Relaxed structures: Pnma PtSi(100) on I4/mmm Pt2Si(101)

2 cells of PtSi(100) on 3 of Pt2Si(101), with [01-1] along [1-3-1]; the film is strained by −0.4% and −1.0% in the plane and +1.0% along its normal. The learned potential PET-MAD placed the film on the substrate, for up to three pairs of terminations. DFT then relaxed up to 6 Å on each side of the interface, with the rest of the substrate held and the rest of the film rigid, and the same atoms of each slab alone.

The interface (44 Pt and 32 Si atoms), relaxed in r2SCAN+rVV10:
76
Lattice="5.9068 3.5694 0 -5.9068 3.5694 0 0 0 40.32" pbc="T T F"
Pt -1.972 1.586 7.3
Pt 1.966 1.586 7.3
Pt -0.003 5.156 7.3
Si -0.002 0.376 7.779
Si -1.97 3.946 7.779
Si 1.967 3.946 7.779
Pt -3.939 2.788 8.74
Pt -0.002 2.788 8.74
Pt 3.936 2.788 8.74
Pt -0.001 0.417 10.316
Pt -1.97 3.987 10.316
Pt 1.968 3.987 10.316
Si -3.939 2.768 11.148
Si -0.001 2.768 11.148
Si 3.937 2.768 11.148
Pt -1.969 1.553 11.953
Pt 1.969 1.553 11.953
Pt 0 5.122 11.953
Pt -3.938 2.639 13.595
Pt 0 2.639 13.595
Pt 3.938 2.639 13.595
Si -1.978 1.397 14.412
Si 1.953 1.404 14.412
Si 0.018 4.969 14.409
Pt -0.014 0.168 15.228
Pt -1.97 3.736 15.216
Pt 1.974 3.726 15.247
Pt -2.013 1.27 16.891
Pt 1.95 1.308 16.867
Pt 0.024 4.82 16.854
Si -2.074 3.576 17.619
Si -5.839 3.609 17.663
Si 1.929 3.665 17.821
Pt 3.98 2.44 18.4
Pt -0.06 2.434 18.543
Pt 1.888 5.987 18.702
Si -1.296 4.162 19.988
Si 4.678 4.176 19.968
Pt 0.965 4.087 20.804
Pt -4.913 4.129 20.895
Pt -2.564 2.333 20.962
Pt 3.29 2.38 21.034
Si -0.26 5.904 21.825
Si -0.25 2.348 21.903
Si -3.232 4.184 22.697
Si 2.66 4.152 22.681
Pt -1.883 2.392 23.723
Pt 0.417 4.168 23.73
Pt -1.829 5.955 23.729
Pt 0.42 0.61 23.756
Si 1.746 2.393 24.699
Si 1.726 5.95 24.704
Si -1.23 4.167 25.528
Si 4.677 4.167 25.528
Pt -2.574 2.393 26.496
Pt 3.333 2.393 26.496
Pt -4.845 4.174 26.56
Pt 1.062 4.174 26.56
Si -0.282 2.396 27.524
Si -0.282 5.965 27.524
Si -3.277 4.179 28.404
Si 2.63 4.179 28.404
Pt -1.927 2.397 29.286
Pt -1.927 5.967 29.286
Pt 0.348 0.615 29.372
Pt 0.348 4.184 29.372
Si 1.699 2.398 30.433
Si 1.699 5.967 30.433
Si -1.209 4.176 31.268
Si 4.698 4.176 31.268
Pt -2.478 2.391 32.12
Pt 3.429 2.391 32.12
Pt -4.866 4.175 32.238
Pt 1.041 4.175 32.238
Si -0.268 2.39 33.066
Si -0.268 5.96 33.066

The strained slab of Pnma PtSi(100) alone (20 Pt and 20 Si atoms), relaxed in r2SCAN+rVV10:
40
Lattice="5.9068 3.5694 0 -5.9068 3.5694 0 0 0 26.88" pbc="T T F"
Si 4.639 4.25 6.911
Si -1.295 4.25 6.929
Pt -2.6 2.452 7.758
Pt 3.306 2.479 7.758
Pt 0.914 0.68 7.937
Pt 0.898 4.251 7.938
Si -0.355 2.461 8.752
Si -0.356 6.039 8.752
Si -3.208 4.247 9.572
Si 2.697 4.247 9.574
Pt -1.848 2.462 10.65
Pt 4.058 2.461 10.651
Pt 0.422 0.677 10.755
Pt 0.423 4.247 10.755
Si 1.767 2.463 11.613
Si 1.767 6.033 11.613
Si -1.242 4.243 12.488
Si 4.665 4.243 12.488
Pt 1.05 0.681 13.52
Pt -2.586 2.469 13.456
Pt 3.321 2.469 13.456
Pt 1.05 4.25 13.52
Si -0.294 2.472 14.484
Si -0.294 6.041 14.484
Si -3.289 4.255 15.364
Si 2.618 4.255 15.364
Pt -1.939 2.474 16.246
Pt 3.968 2.474 16.246
Pt 0.336 0.691 16.331
Pt 0.336 4.26 16.331
Si 1.687 2.474 17.393
Si 1.687 6.043 17.393
Si -1.221 4.252 18.227
Si 4.686 4.252 18.227
Pt -2.49 2.467 19.079
Pt 3.417 2.467 19.079
Pt 1.029 0.682 19.198
Pt 1.029 4.251 19.198
Si -0.28 2.466 20.026
Si -0.28 6.036 20.026
